Relaxed structures: I-42m Cu2ZnGeSe4(101) on F-43m CdSe(110)

3 cells of Cu2ZnGeSe4(101) on 4 of CdSe(110), with [1-3-1] along [1-1-1]; the film is strained by +3.6% and −1.8% in the plane and −1.1% along its normal. The learned potential PET-MAD placed the film on the substrate, for up to three pairs of terminations. DFT then relaxed up to 6 Å on each side of the interface, with the rest of the substrate held and the rest of the film rigid, and the same atoms of each slab alone.

The strained slab of I-42m Cu2ZnGeSe4(101) alone (30 Cu, 15 Ge, 60 Se and 15 Zn atoms), relaxed in r2SCAN+rVV10:
120
Lattice="8.6421 6.1109 0 -8.6421 6.1109 0 0 0 38.4" pbc="T T F"
Se -3.646 5.105 7.331
Se 2.116 5.106 7.331
Se -0.765 11.217 7.332
Cu -2.134 3.673 8.108
Cu 3.628 3.673 8.108
Cu 0.747 9.784 8.108
Zn 0.463 0.345 8.796
Zn -2.418 6.455 8.796
Zn 3.344 6.456 8.796
Se -0.454 2.62 9.179
Se -3.335 8.73 9.179
Se 2.427 8.731 9.179
Cu -4.505 4.472 9.455
Cu 1.257 4.473 9.455
Cu -1.625 10.583 9.454
Se -6.188 6.151 10.233
Se -0.427 6.152 10.233
Se 5.334 6.151 10.233
Ge -2.003 1.976 10.912
Ge -4.883 8.087 10.912
Ge 0.878 8.087 10.912
Se -3.406 3.833 11.481
Se 2.356 3.833 11.481
Se -0.525 9.944 11.48
Cu -7.681 5.643 12.04
Cu -1.92 5.643 12.04
Cu 3.842 5.642 12.04
Se -0.597 1.237 12.728
Se -3.478 7.348 12.728
Se 2.284 7.348 12.728
Zn 0.884 3.129 13.338
Zn -1.997 9.24 13.338
Zn 3.764 9.24 13.338
Se -6.355 5.016 13.958
Se -0.594 5.016 13.958
Se 5.168 5.016 13.958
Cu -4.883 6.789 14.575
Cu 0.878 6.789 14.575
Cu 6.64 6.789 14.575
Se -3.415 2.479 15.233
Se 2.347 2.479 15.233
Se -0.534 8.59 15.233
Ge -2 4.348 15.803
Ge 3.761 4.348 15.803
Ge 0.881 10.459 15.803
Se -3.412 6.22 16.368
Se 2.349 6.22 16.368
Se 8.111 6.22 16.368
Cu 0.885 1.908 17.033
Cu -1.995 8.019 17.033
Cu 3.766 8.019 17.033
Se -0.597 3.677 17.648
Se 5.164 3.677 17.648
Se 2.284 9.788 17.648
Zn -4.878 5.569 18.259
Zn 0.884 5.569 18.259
Zn 6.645 5.569 18.259
Se -6.355 7.456 18.878
Se -0.594 7.456 18.878
Se 5.168 7.456 18.878
Cu -2.003 3.118 19.495
Cu 3.759 3.118 19.495
Cu 0.878 9.229 19.495
Se -3.415 4.919 20.153
Se 2.347 4.919 20.153
Se -0.534 11.03 20.153
Ge 0.881 0.677 20.723
Ge -2 6.788 20.723
Ge 3.762 6.788 20.723
Se -0.531 2.549 21.288
Se -3.412 8.659 21.288
Se 2.349 8.659 21.288
Cu -4.876 4.348 21.954
Cu 0.885 4.348 21.954
Cu -1.995 10.459 21.954
Se -6.358 6.117 22.569
Se -0.597 6.117 22.569
Se 5.164 6.117 22.569
Zn -1.997 1.898 23.179
Zn -4.878 8.008 23.179
Zn 0.884 8.008 23.179
Se -3.475 3.785 23.799
Se 2.287 3.785 23.799
Se -0.594 9.896 23.799
Cu -7.764 5.558 24.416
Cu -2.003 5.558 24.416
Cu 3.759 5.558 24.416
Se -0.534 1.248 25.073
Se -3.415 7.359 25.073
Se 2.347 7.359 25.073
Ge 0.881 3.116 25.644
Ge -2 9.227 25.644
Ge 3.761 9.227 25.644
Se -6.284 4.977 26.223
Se -0.523 4.977 26.223
Se 5.239 4.977 26.223
Cu -4.836 6.755 26.946
Cu 0.925 6.755 26.946
Cu 6.687 6.755 26.946
Se 2.25 2.422 27.482
Se -0.631 8.533 27.482
Se 5.131 8.533 27.482
Zn -1.98 4.225 28.113
Zn 3.781 4.225 28.113
Zn 0.9 10.336 28.113
Se -3.309 6.24 28.738
Se 2.452 6.24 28.738
Se 8.214 6.24 28.738
Cu 0.899 2.056 29.432
Cu -1.982 8.167 29.432
Cu 3.779 8.167 29.432
Ge -5.28 5.853 29.958
Ge 0.482 5.852 29.958
Ge 6.243 5.853 29.958
Se -0.613 3.79 30.122
Se 5.148 3.79 30.122
Se 2.268 9.901 30.122
Se -6.028 7.646 31.067
Se -0.267 7.646 31.067
Se 5.495 7.646 31.067

The interface (44 Cd, 30 Cu, 15 Ge, 104 Se and 15 Zn atoms), relaxed in r2SCAN+rVV10:
208
Lattice="8.6421 6.1109 0 -8.6421 6.1109 0 0 0 60.48" pbc="T T F"
Se -2.155 1.693 6.697
Se 2.166 1.693 6.697
Se -2.155 7.804 6.697
Se 2.166 7.804 6.697
Cd 0.005 0.479 7.429
Cd -4.316 6.59 7.429
Cd 0.005 6.59 7.429
Cd 4.326 6.59 7.429
Cd -2.156 3.071 8.922
Cd 2.165 3.071 8.922
Cd -2.156 9.182 8.922
Cd 2.165 9.182 8.922
Se -4.318 4.598 9.091
Se 0.004 4.598 9.091
Se 4.325 4.598 9.091
Se 0.003 10.708 9.091
Cd 0.005 0.041 11.248
Se -2.156 1.574 11.159
Se 2.165 1.574 11.159
Cd -4.316 6.152 11.248
Cd 0.005 6.152 11.248
Cd 4.326 6.152 11.248
Se -2.156 7.685 11.159
Se 2.165 7.685 11.159
Cd -2.16 3.055 13.354
Cd 2.16 3.055 13.354
Se -4.321 4.583 13.354
Se 0 4.583 13.354
Se 4.321 4.583 13.354
Cd -2.16 9.166 13.354
Cd 2.16 9.166 13.354
Se 0 10.694 13.354
Cd 0 0 15.514
Se -2.161 1.528 15.514
Se 2.161 1.528 15.514
Cd -4.321 6.111 15.514
Cd 0 6.111 15.514
Cd 4.321 6.111 15.514
Se -2.16 7.639 15.514
Se 2.16 7.639 15.514
Cd -2.16 3.055 17.675
Cd 2.16 3.055 17.675
Se -4.321 4.583 17.675
Se 0 4.583 17.675
Se 4.321 4.583 17.675
Cd -2.16 9.166 17.675
Cd 2.16 9.166 17.675
Se 0 10.694 17.675
Cd 0 0 19.835
Se -2.16 1.528 19.835
Se 2.16 1.528 19.835
Cd -4.321 6.111 19.835
Cd 0 6.111 19.835
Cd 4.321 6.111 19.835
Se -2.16 7.639 19.835
Se 2.16 7.639 19.835
Cd -2.16 3.055 21.996
Cd 2.16 3.055 21.996
Se -4.321 4.583 21.996
Se 0 4.583 21.996
Se 4.321 4.583 21.996
Cd -2.16 9.166 21.996
Cd 2.16 9.166 21.996
Se 0 10.694 21.996
Cd 0.111 6.118 24.129
Cd 8.572 6.106 24.137
Cd 4.357 6.16 24.118
Se -2.113 7.543 24.082
Se 2.078 1.524 24.179
Se -2.166 1.608 24.181
Cd -4.373 6.159 24.159
Se 2.222 7.705 24.196
Se 4.342 4.183 25.899
Se 0.045 10.598 26.247
Cd 1.967 3.09 26.335
Cd -2.205 3.271 26.301
Cd -2.04 8.972 26.294
Se -0.014 4.765 26.366
Cd 2.352 9.252 26.379
Se -4.341 4.89 26.523
Cd 4.852 5.649 27.935
Cd -0.276 0.237 28.017
Se 2.695 7.296 28.168
Se 6.247 7.741 28.266
Se -1.897 7.476 28.479
Se 1.821 1.711 28.699
Cd 0.379 6.078 28.784
Cd -5.019 5.773 28.955
Se 1.699 10.246 29.934
Se -0.93 4.097 30.035
Se 4.625 4.152 30.112
Ge 2.857 8.278 30.455
Ge -2.632 8.442 30.531
Ge 0.397 2.292 30.688
Se 7.687 6.466 31.089
Se -3.901 6.49 31.247
Se 1.606 6.436 31.3
Cu -2.533 4.576 31.716
Cu 0.396 10.81 31.846
Cu 3.127 4.715 31.874
Se 4.601 8.886 32.147
Se -1.119 9.009 32.352
Se 1.816 2.848 32.513
Zn 6.11 7.057 32.911
Zn -5.451 7.021 33.108
Zn 0.203 7.088 33.172
Se -1.201 5.129 33.643
Se 4.623 5.2 33.648
Se -6.857 5.108 33.7
Cu 3.352 9.406 34.126
Cu -2.528 9.53 34.211
Cu 0.301 3.385 34.278
Se -1.109 1.568 34.884
Se -3.932 7.718 34.924
Se 1.824 7.719 34.93
Ge -2.558 5.818 35.481
Ge 3.203 5.818 35.481
Ge 0.322 11.929 35.481
Se -3.971 3.946 36.046
Se 1.791 3.946 36.046
Se -1.09 10.057 36.046
Cu -2.554 2.147 36.711
Cu -5.435 8.258 36.711
Cu 0.327 8.258 36.711
Se -6.917 6.489 37.326
Se -1.155 6.489 37.326
Se 4.606 6.489 37.326
Zn -5.436 4.597 37.937
Zn 0.325 4.597 37.937
Zn 6.087 4.597 37.937
Se -1.152 2.71 38.557
Se -4.033 8.821 38.557
Se 1.728 8.821 38.557
Cu 0.32 0.937 39.173
Cu -2.561 7.048 39.173
Cu 3.2 7.048 39.173
Se -3.973 5.247 39.831
Se 1.788 5.247 39.831
Se -1.093 11.358 39.831
Ge -2.558 3.378 40.402
Ge 3.203 3.378 40.402
Ge 0.322 9.489 40.402
Se 1.791 1.506 40.967
Se -1.09 7.617 40.967
Se 4.671 7.617 40.967
Cu -5.435 5.818 41.632
Cu 0.327 5.818 41.632
Cu 6.088 5.818 41.632
Se -1.155 4.049 42.247
Se 4.606 4.049 42.247
Se 1.725 10.16 42.247
Zn 0.325 2.157 42.858
Zn -2.556 8.268 42.858
Zn 3.206 8.268 42.858
Se -4.033 6.381 43.477
Se 1.728 6.381 43.477
Se 7.49 6.381 43.477
Cu -2.561 4.608 44.094
Cu 3.2 4.608 44.094
Cu 0.32 10.719 44.094
Se 1.788 2.807 44.752
Se -1.093 8.918 44.752
Se 4.669 8.918 44.752
Ge -5.439 7.049 45.322
Ge 0.322 7.049 45.322
Ge 6.084 7.049 45.322
Se -6.851 5.178 45.887
Se -1.09 5.178 45.887
Se 4.671 5.178 45.887
Cu 0.327 3.378 46.552
Cu -2.554 9.489 46.552
Cu 3.208 9.489 46.552
Se -1.156 1.609 47.167
Se -4.036 7.72 47.167
Se 1.725 7.72 47.167
Zn -2.556 5.828 47.778
Zn 3.206 5.828 47.778
Zn 0.325 11.939 47.778
Se -4.033 3.941 48.398
Se 1.728 3.941 48.398
Se -1.152 10.052 48.398
Cu -2.48 2.239 49.098
Cu -5.361 8.35 49.098
Cu 0.4 8.35 49.098
Se -6.841 6.531 49.63
Se -1.079 6.531 49.63
Se 4.682 6.531 49.63
Ge -5.447 4.679 50.205
Ge 0.314 4.679 50.205
Ge 6.076 4.679 50.205
Se -0.974 2.749 50.891
Se -3.855 8.86 50.891
Se 1.907 8.86 50.891
Cu 0.699 1.067 51.666
Cu -2.182 7.178 51.666
Cu 3.579 7.178 51.666
Se -3.895 5.323 51.921
Se 1.867 5.323 51.921
Se -1.014 11.434 51.921
Zn -2.973 3.063 52.318
Zn 2.788 3.063 52.318
Zn -0.092 9.174 52.318
Cu -5.583 6.351 53.007
Cu 0.178 6.351 53.007
Cu 5.939 6.351 53.007
Se 1.581 1.705 53.788
Se -1.3 7.815 53.788
Se 4.462 7.815 53.788

The strained slab of I-42m Cu2ZnGeSe4(101) alone (30 Cu, 15 Ge, 60 Se and 15 Zn atoms), relaxed in r2SCAN+rVV10:
120
Lattice="8.6421 6.1109 0 -8.6421 6.1109 0 0 0 38.4" pbc="T T F"
Se -0.806 4.298 7.373
Se 4.956 4.297 7.374
Se 2.074 10.409 7.374
Se -4.039 6.544 8.288
Se 1.722 6.544 8.288
Se 7.484 6.545 8.288
Ge -0.061 2.502 8.492
Ge -2.942 8.612 8.492
Ge 2.819 8.613 8.492
Cu -2.561 4.795 8.936
Cu 3.2 4.795 8.936
Cu 0.319 10.906 8.936
Se -3.826 2.868 9.681
Se 1.936 2.868 9.681
Se -0.945 8.979 9.681
Zn -5.403 6.945 10.304
Zn 0.359 6.945 10.304
Zn 6.12 6.944 10.304
Se -6.952 5.15 10.911
Se -1.191 5.15 10.911
Se 4.57 5.15 10.911
Cu 0.373 3.375 11.423
Cu -2.508 9.486 11.423
Cu 3.253 9.486 11.423
Se -1.069 1.589 12.18
Se -3.95 7.7 12.18
Se 1.811 7.7 12.18
Ge -2.557 5.833 12.757
Ge 3.204 5.833 12.757
Ge 0.324 11.944 12.757
Se -3.969 3.962 13.322
Se 1.792 3.962 13.322
Se -1.089 10.072 13.322
Cu -2.553 2.162 13.987
Cu -5.433 8.273 13.987
Cu 0.328 8.273 13.987
Se -6.915 6.504 14.602
Se -1.154 6.504 14.602
Se 4.607 6.504 14.602
Zn -5.435 4.612 15.213
Zn 0.327 4.612 15.213
Zn 6.088 4.612 15.213
Se -1.151 2.725 15.832
Se -4.032 8.836 15.832
Se 1.73 8.836 15.832
Cu 0.321 0.952 16.449
Cu -2.56 7.063 16.449
Cu 3.202 7.063 16.449
Se -3.972 5.262 17.107
Se 1.789 5.262 17.107
Se -1.091 11.373 17.107
Ge -2.557 3.393 17.677
Ge 3.204 3.393 17.677
Ge 0.324 9.504 17.677
Se 1.792 1.522 18.242
Se -1.089 7.633 18.242
Se 4.673 7.633 18.242
Cu -5.433 5.833 18.907
Cu 0.328 5.833 18.907
Cu 6.09 5.833 18.907
Se -1.154 4.065 19.523
Se 4.607 4.065 19.523
Se 1.727 10.175 19.523
Zn 0.327 2.173 20.133
Zn -2.554 8.284 20.133
Zn 3.207 8.284 20.133
Se -4.032 6.396 20.753
Se 1.73 6.396 20.753
Se 7.491 6.396 20.753
Cu -2.56 4.623 21.37
Cu 3.202 4.623 21.37
Cu 0.321 10.734 21.37
Se -3.972 2.822 22.027
Se 1.79 2.822 22.027
Se -1.091 8.933 22.027
Ge -5.438 7.065 22.598
Ge 0.324 7.065 22.598
Ge 6.085 7.065 22.598
Se -6.85 5.193 23.163
Se -1.089 5.193 23.163
Se 4.673 5.193 23.163
Cu 0.328 3.393 23.828
Cu -2.553 9.504 23.828
Cu 3.209 9.504 23.828
Se -1.154 1.625 24.443
Se -4.035 7.736 24.443
Se 1.727 7.736 24.443
Zn -2.554 5.844 25.054
Zn 3.207 5.844 25.054
Zn 0.327 11.955 25.054
Se -4.032 3.956 25.673
Se 1.73 3.956 25.673
Se -1.151 10.067 25.673
Cu -2.479 2.254 26.374
Cu -5.36 8.365 26.374
Cu 0.402 8.365 26.374
Se -6.839 6.546 26.905
Se -1.078 6.546 26.905
Se 4.684 6.546 26.905
Ge -5.446 4.695 27.481
Ge 0.316 4.695 27.481
Ge 6.077 4.695 27.481
Se -0.973 2.765 28.166
Se -3.853 8.876 28.166
Se 1.908 8.876 28.166
Cu 0.7 1.082 28.942
Cu -2.181 7.193 28.942
Cu 3.581 7.193 28.942
Se -3.893 5.339 29.196
Se 1.868 5.339 29.196
Se -1.013 11.45 29.196
Zn -2.972 3.079 29.593
Zn 2.79 3.079 29.593
Zn -0.091 9.19 29.593
Cu -5.582 6.366 30.282
Cu 0.179 6.366 30.282
Cu 5.941 6.366 30.282
Se 1.582 1.72 31.063
Se -1.298 7.831 31.063
Se 4.463 7.831 31.063
